Relaxed structures: P-1 HfZrO4(110) [baddeleyite (110)] on P2/c LuTaO4(010)

2 cells of HfZrO4(110) on 3 of LuTaO4(010), with [001] along [001]; the film is strained by +3.5% and −2.0% in the plane and −0.5% along its normal. The learned potential PET-MAD placed the film on the substrate, for up to three pairs of terminations. DFT then relaxed up to 6 Å on each side of the interface, with the rest of the substrate held and the rest of the film rigid, and the same atoms of each slab alone.

The interface (20 Hf, 24 Lu, 176 O, 24 Ta and 20 Zr atoms), relaxed in r2SCAN+rVV10:
264
Lattice="0.5282 5.1611 0 -15.0621 0 0 0 0 53.76" pbc="T T F"
O -11.427 0.193 7.444
O -6.406 0.193 7.444
O -1.385 0.193 7.444
O -13.414 2.394 7.444
O -8.394 2.394 7.444
O -3.373 2.394 7.444
Lu -9.649 3.873 8.406
Lu -4.628 3.873 8.406
Lu 0.392 3.873 8.406
Ta -12.423 1.291 8.531
Ta -7.402 1.291 8.531
Ta -2.382 1.291 8.531
O -13.755 0.048 9.294
O -8.734 0.048 9.294
O -3.713 0.048 9.294
O -11.088 2.532 9.295
O -6.067 2.532 9.295
O -1.046 2.532 9.295
O -13.466 2.609 10.108
O -8.445 2.609 10.108
O -3.424 2.609 10.108
O -10.848 5.131 10.109
O -5.827 5.131 10.109
O -0.807 5.131 10.109
Ta -12.156 3.87 10.799
Ta -7.136 3.87 10.799
Ta -2.115 3.87 10.799
Lu -9.91 1.291 11.159
Lu -4.889 1.291 11.159
Lu 0.132 1.291 11.159
O -10.989 3.035 11.981
O -5.968 3.035 11.981
O -0.947 3.035 11.981
O -13.325 4.706 11.979
O -8.304 4.706 11.979
O -3.283 4.706 11.979
O -11.229 0.47 12.867
O -6.208 0.47 12.867
O -1.188 0.47 12.867
O -13.61 2.11 12.867
O -8.59 2.11 12.867
O -3.569 2.11 12.867
Lu -9.645 3.871 13.678
Lu -4.625 3.871 13.678
Lu 0.396 3.871 13.678
Ta -12.42 1.29 14.056
Ta -7.399 1.29 14.056
Ta -2.378 1.29 14.056
O -11.108 2.581 14.767
O -6.088 2.581 14.767
O -1.067 2.581 14.767
O -13.203 5.16 14.767
O -8.182 5.16 14.767
O -3.161 5.16 14.767
O -11.373 0.001 15.484
O -6.352 0.001 15.484
O -1.331 0.001 15.484
O -13.467 2.58 15.484
O -8.446 2.58 15.484
O -3.425 2.58 15.484
Ta -12.156 3.871 16.195
Ta -7.135 3.871 16.195
Ta -2.114 3.871 16.195
Lu -9.909 1.29 16.573
Lu -4.889 1.29 16.573
Lu 0.132 1.29 16.573
O -10.965 3.051 17.384
O -5.944 3.051 17.384
O -0.924 3.051 17.384
O -13.346 4.691 17.384
O -8.326 4.691 17.384
O -3.305 4.691 17.384
O -11.229 0.47 18.24
O -6.208 0.47 18.24
O -1.188 0.47 18.24
O -13.61 2.11 18.24
O -8.59 2.11 18.24
O -3.569 2.11 18.24
Lu -9.645 3.871 19.051
Lu -4.625 3.871 19.051
Lu 0.396 3.871 19.051
Ta -12.42 1.29 19.43
Ta -7.399 1.29 19.43
Ta -2.378 1.29 19.43
O -11.108 2.581 20.141
O -6.088 2.581 20.141
O -1.067 2.581 20.141
O -13.203 5.16 20.141
O -8.182 5.16 20.141
O -3.161 5.16 20.141
O -11.373 0.001 20.857
O -6.352 0.001 20.857
O -1.331 0.001 20.857
O -13.467 2.58 20.857
O -8.446 2.58 20.857
O -3.425 2.58 20.857
Ta -12.156 3.871 21.568
Ta -7.135 3.871 21.568
Ta -2.114 3.871 21.568
Lu -9.909 1.29 21.946
Lu -4.889 1.29 21.946
Lu 0.132 1.29 21.946
O -10.965 3.051 22.758
O -5.944 3.051 22.758
O -0.924 3.051 22.758
O -13.346 4.691 22.758
O -8.326 4.691 22.758
O -3.305 4.691 22.758
O -11.258 0.499 23.592
O -6.223 0.45 23.606
O -13.568 2.09 23.595
O -8.657 2.063 23.744
O -3.539 2.116 23.683
O -1.101 0.545 23.819
Lu -14.597 3.829 24.402
Lu -9.722 3.901 24.379
Lu -4.613 3.872 24.434
Ta -7.464 1.127 24.828
Ta -12.432 1.278 24.842
Ta -2.283 1.471 24.934
O -8.042 4.772 25.405
O -13.087 5.03 25.4
O -3.697 0.134 25.525
O -11.047 2.536 25.524
O -6.115 2.468 25.452
O -1.237 3.041 25.459
O -13.542 2.584 26.215
O -10.663 5.069 26.204
O -5.788 5.052 26.221
O -3.474 2.688 26.344
O -1.481 0.483 26.642
O -8.302 2.116 26.577
Ta -12.116 3.814 26.799
Ta -7.084 3.673 26.903
Ta -2.208 4.115 26.977
Lu -4.944 1.269 27.109
Lu -9.984 1.187 27.638
O -5.717 3.024 27.997
O -8.342 4.413 28.09
O -12.601 5.061 28.084
O -11.466 2.692 28.186
O -1.035 3.41 28.246
O -3.533 4.79 28.168
Lu -0.057 1.401 28.296
O -6.709 0.339 29.652
O -1.796 1.037 29.662
O -9.634 1.14 29.724
O -14.201 2.742 29.777
O -14.52 0.121 29.915
Zr -12.302 3.837 29.999
Zr -4.779 3.946 29.96
O -6.677 3.097 30.209
Hf -8.228 4.396 30.24
Hf -0.7 4.213 30.268
O -10.238 3.836 30.413
O -2.678 3.748 30.534
O -4.527 1.981 30.834
O -12.15 2.062 31.07
Hf -6.57 1.473 31.401
Hf -14.127 1.414 31.502
Zr -2.594 1.858 31.515
Zr -10.127 1.942 31.595
O -12.548 4.716 31.808
O -4.983 4.749 31.789
O -8.437 0.389 31.908
O -8.329 2.945 31.912
O -0.626 2.864 31.876
O -0.99 0.318 31.986
O -10.688 0.706 33.271
O -3.197 0.709 33.282
O -13.578 1.469 33.443
O -6.02 1.522 33.396
O -10.526 3.302 33.388
O -2.967 3.279 33.356
Zr -8.536 4.298 33.587
Zr -1.043 4.287 33.607
Hf -12.058 4.731 33.788
Hf -4.522 4.753 33.754
O -14.045 4.151 34.118
O -6.519 4.182 34.119
O -8.461 2.505 34.722
O -0.93 2.505 34.722
Hf -10.434 1.903 35.063
Hf -2.903 1.903 35.063
Zr -13.966 2.35 35.245
Zr -6.435 2.35 35.245
O -9.418 0.025 35.388
O -1.887 0.025 35.388
O -12.012 3.352 35.441
O -4.481 3.352 35.441
O -12.313 0.791 35.521
O -4.782 0.791 35.521
O -14.553 1.128 36.91
O -7.021 1.128 36.91
O -9.916 1.891 37.043
O -2.385 1.891 37.043
O -14.322 3.727 36.99
O -6.791 3.727 36.99
Zr -12.368 4.727 37.187
Zr -4.838 4.727 37.187
Hf -8.898 0.015 37.368
Hf -1.367 0.015 37.368
O -10.343 4.573 37.709
O -2.812 4.573 37.709
O -12.289 2.929 38.328
O -4.758 2.929 38.328
Hf -14.262 2.327 38.669
Hf -6.731 2.327 38.669
Zr -10.263 2.774 38.85
Zr -2.732 2.774 38.85
O -13.245 0.449 38.994
O -5.714 0.449 38.994
O -8.309 3.776 39.047
O -0.778 3.776 39.047
O -8.61 1.215 39.127
O -1.079 1.215 39.127
O -10.849 1.552 40.516
O -3.318 1.552 40.516
O -13.744 2.315 40.649
O -6.213 2.315 40.649
O -10.619 4.151 40.596
O -3.088 4.151 40.596
Zr -8.665 5.151 40.793
Zr -1.134 5.151 40.793
Hf -12.726 0.439 40.974
Hf -5.195 0.439 40.974
O -14.171 4.997 41.315
O -6.64 4.997 41.315
O -8.59 3.358 41.918
O -1.059 3.358 41.918
Hf -10.579 2.746 42.227
Hf -3.048 2.746 42.227
Zr -14.064 3.223 42.422
Zr -6.533 3.223 42.422
O -9.537 0.873 42.618
O -2.006 0.873 42.618
O -12.127 4.185 42.644
O -4.596 4.185 42.644
O -12.462 1.632 42.76
O -4.931 1.632 42.76
O -14.736 2.051 44.076
O -7.205 2.051 44.076
O -10.124 2.761 44.217
O -2.593 2.761 44.217
O -14.362 4.616 44.202
O -6.831 4.616 44.202
Zr -13.032 0.486 44.55
Zr -5.501 0.486 44.55
Hf -8.986 0.883 44.644
Hf -1.455 0.883 44.644
O -10.976 0.287 44.956
O -3.445 0.287 44.956
Hf -14.442 3.162 45.765
Hf -6.911 3.162 45.765
O -12.387 3.893 45.843
O -4.856 3.893 45.843
Zr -10.262 3.65 45.906
Zr -2.731 3.65 45.906
O -13.44 1.472 46.198
O -5.909 1.472 46.198
O -8.415 4.598 46.183
O -0.884 4.598 46.183
O -8.783 2.166 46.264
O -1.252 2.166 46.264

The strained slab of P-1 HfZrO4(110) [baddeleyite (110)] alone (20 Hf, 80 O and 20 Zr atoms), relaxed in r2SCAN+rVV10:
120
Lattice="0.5282 5.1611 0 -15.0621 0 0 0 0 30.24" pbc="T T F"
O -14.36 0.179 6.879
O -6.829 0.179 6.879
O -9.699 0.879 6.956
O -2.168 0.879 6.955
O -14.2 2.903 6.961
O -6.669 2.903 6.961
Zr -12.349 3.858 7.232
Zr -4.818 3.858 7.232
O -10.227 3.618 7.305
O -2.696 3.618 7.305
Hf -8.173 4.346 7.376
Hf -0.642 4.346 7.376
O -12.166 2.074 8.195
O -4.635 2.074 8.195
Hf -14.155 1.467 8.495
Hf -6.624 1.467 8.495
Zr -10.111 1.867 8.597
Zr -2.58 1.867 8.597
O -8.25 2.903 8.943
O -0.719 2.903 8.943
O -12.493 4.757 8.924
O -4.963 4.757 8.924
O -8.409 0.305 9.066
O -0.878 0.305 9.066
O -10.681 0.719 10.38
O -3.15 0.719 10.38
O -13.604 1.486 10.522
O -6.073 1.486 10.522
O -10.493 3.328 10.497
O -2.962 3.328 10.497
Zr -8.551 4.293 10.716
Zr -1.02 4.293 10.716
Hf -12.041 4.766 10.908
Hf -4.51 4.766 10.908
O -14.029 4.161 11.222
O -6.498 4.161 11.222
O -8.445 2.517 11.825
O -0.914 2.517 11.825
Hf -10.418 1.915 12.166
Hf -2.887 1.915 12.166
Zr -13.95 2.363 12.347
Zr -6.419 2.363 12.347
O -9.401 0.037 12.491
O -1.87 0.037 12.491
O -11.996 3.364 12.543
O -4.465 3.364 12.543
O -12.297 0.803 12.623
O -4.766 0.803 12.623
O -14.536 1.14 14.013
O -7.005 1.14 14.013
O -9.9 1.904 14.145
O -2.369 1.904 14.145
O -14.306 3.74 14.093
O -6.775 3.74 14.093
Zr -12.352 4.739 14.289
Zr -4.821 4.739 14.289
Hf -8.882 0.028 14.47
Hf -1.351 0.028 14.47
O -10.327 4.585 14.811
O -2.796 4.585 14.811
O -12.273 2.941 15.431
O -4.742 2.941 15.431
Hf -14.246 2.34 15.772
Hf -6.715 2.34 15.772
Zr -10.246 2.787 15.953
Zr -2.715 2.787 15.953
O -13.229 0.461 16.097
O -5.698 0.461 16.097
O -8.293 3.788 16.15
O -0.762 3.788 16.15
O -8.594 1.227 16.229
O -1.063 1.227 16.229
O -10.833 1.564 17.619
O -3.302 1.564 17.619
O -10.603 4.164 17.699
O -3.072 4.164 17.699
O -13.728 2.328 17.751
O -6.197 2.328 17.751
Zr -9.178 0.002 17.895
Zr -1.646 0.002 17.895
Hf -12.71 0.451 18.076
Hf -5.179 0.451 18.076
O -14.155 5.009 18.418
O -6.624 5.009 18.418
O -8.574 3.371 19.021
O -1.043 3.371 19.021
Hf -10.563 2.758 19.33
Hf -3.032 2.758 19.33
Zr -14.048 3.236 19.524
Zr -6.517 3.236 19.524
O -9.521 0.886 19.721
O -1.99 0.886 19.721
O -12.111 4.197 19.747
O -4.58 4.197 19.747
O -12.446 1.645 19.862
O -4.915 1.645 19.862
O -14.72 2.063 21.179
O -7.189 2.063 21.179
O -10.108 2.773 21.32
O -2.577 2.773 21.32
O -14.346 4.628 21.305
O -6.815 4.628 21.305
Zr -13.016 0.499 21.653
Zr -5.485 0.499 21.653
Hf -8.97 0.896 21.747
Hf -1.439 0.896 21.747
O -10.96 0.3 22.059
O -3.429 0.3 22.059
Hf -14.426 3.174 22.868
Hf -6.895 3.174 22.868
O -12.371 3.905 22.946
O -4.84 3.905 22.946
Zr -10.246 3.662 23.009
Zr -2.715 3.662 23.009
O -13.424 1.484 23.301
O -5.893 1.484 23.301
O -8.399 4.61 23.286
O -0.868 4.61 23.286
O -8.767 2.179 23.367
O -1.236 2.179 23.367
